Relaxed structures: I4/mcm Zr2Ni(101) on Fm-3m PbSe(110)

2 cells of Zr2Ni(101) on 2 of PbSe(110), with [010] along [001]; the film is strained by +4.6% and −4.7% in the plane and +0.6% along its normal. The learned potential PET-MAD placed the film on the substrate, for up to three pairs of terminations. DFT then relaxed up to 6 Å on each side of the interface, with the rest of the substrate held and the rest of the film rigid, and the same atoms of each slab alone.

The interface (12 Ni, 22 Pb, 22 Se and 24 Zr atoms), relaxed in r2SCAN+rVV10:
80
Lattice="0 6.145 0 -8.6904 0 0 0 0 48" pbc="T T F"
Pb -8.689 0.197 7.004
Pb -4.343 0.197 7.004
Se -4.348 2.986 6.966
Se -0.003 2.986 6.966
Pb -6.521 3.083 8.909
Pb -2.175 3.083 8.909
Se -6.516 6.138 8.934
Se -2.171 6.138 8.934
Pb -8.689 0.026 11.317
Pb -4.344 0.026 11.317
Se -8.688 3.039 11.318
Se -4.343 3.039 11.318
Se -6.518 0 13.399
Se -2.173 0 13.399
Pb -6.518 3.072 13.399
Pb -2.173 3.072 13.399
Pb -4.345 0 15.572
Pb 0 0 15.572
Se -4.345 3.072 15.572
Se 0 3.072 15.572
Se -6.518 0 17.745
Se -2.173 0 17.745
Pb -6.518 3.072 17.745
Pb -2.173 3.072 17.745
Pb -4.345 0 19.917
Pb 0 0 19.917
Se -4.345 3.072 19.917
Se 0 3.072 19.917
Se -6.518 0 22.09
Se -2.173 0 22.09
Pb -6.518 3.072 22.09
Pb -2.173 3.072 22.09
Pb -0.077 0.043 24.286
Se -8.68 3.038 24.26
Se -4.32 3.078 24.299
Pb -4.342 6.128 24.375
Se -2.219 0.083 26.273
Pb -2.119 3.256 26.338
Pb -6.518 3.036 26.408
Se -6.263 5.855 26.843
Pb -4.259 1.619 28.175
Se -0.397 4.838 28.759
Pb -8.286 1.845 28.988
Se -4.114 4.588 29.598
Zr -6.556 5.662 29.741
Zr -2.097 2.945 30.228
Ni -3.953 0.715 30.592
Ni -8.223 3.861 30.762
Zr -5.702 2.634 30.881
Zr -1.456 5.991 30.865
Zr -8.33 1.728 32.276
Zr -3.978 4.816 32.345
Ni -5.716 0.706 32.54
Ni -1.367 3.88 32.606
Zr -3.015 1.761 32.944
Zr -7.341 4.826 32.914
Zr -5.604 2.763 34.29
Zr -1.293 5.874 34.315
Ni -7.347 0.746 34.647
Ni -2.991 3.833 34.681
Zr -0.349 2.812 35.035
Zr -4.716 5.877 35.064
Zr -2.919 1.741 36.349
Zr -7.264 4.814 36.349
Ni -0.286 0.711 36.708
Ni -4.631 3.784 36.708
Zr -6.356 1.742 37.097
Zr -2.011 4.815 37.097
Zr -0.237 2.786 38.436
Zr -4.582 5.859 38.436
Ni -1.909 0.737 38.788
Ni -6.254 3.809 38.788
Zr -3.675 2.781 39.141
Zr -8.02 5.853 39.141
Zr -6.349 1.736 40.401
Zr -2.004 4.809 40.401
Ni -3.743 0.654 40.73
Ni -8.088 3.727 40.73
Zr -1.164 1.668 41.046
Zr -5.509 4.74 41.046

The strained slab of I4/mcm Zr2Ni(101) alone (12 Ni and 24 Zr atoms), relaxed in r2SCAN+rVV10:
36
Lattice="0 6.145 0 -8.6904 0 0 0 0 24" pbc="T T F"
Zr -2.025 2.914 6.609
Zr -6.37 5.985 6.609
Ni -3.904 0.865 6.967
Ni -8.249 3.938 6.967
Zr -5.64 2.844 7.263
Zr -1.295 5.917 7.262
Zr -8.292 1.774 8.56
Zr -3.946 4.846 8.56
Ni -5.712 0.76 8.896
Ni -1.367 3.833 8.896
Zr -3.067 1.782 9.236
Zr -7.412 4.854 9.236
Zr -5.657 2.82 10.601
Zr -1.312 5.892 10.601
Ni -7.341 0.77 10.977
Ni -2.996 3.842 10.977
Zr -0.375 2.816 11.339
Zr -4.72 5.889 11.339
Zr -2.938 1.766 12.649
Zr -7.283 4.839 12.649
Ni -0.305 0.737 13.008
Ni -4.65 3.809 13.008
Zr -6.376 1.768 13.397
Zr -2.031 4.84 13.397
Zr -0.257 2.812 14.736
Zr -4.602 5.884 14.736
Ni -1.929 0.762 15.088
Ni -6.274 3.834 15.088
Zr -3.694 2.806 15.441
Zr -8.039 5.878 15.441
Zr -6.368 1.762 16.701
Zr -2.023 4.834 16.701
Ni -3.762 0.68 17.03
Ni -8.107 3.752 17.03
Zr -1.183 1.693 17.346
Zr -5.529 4.766 17.346
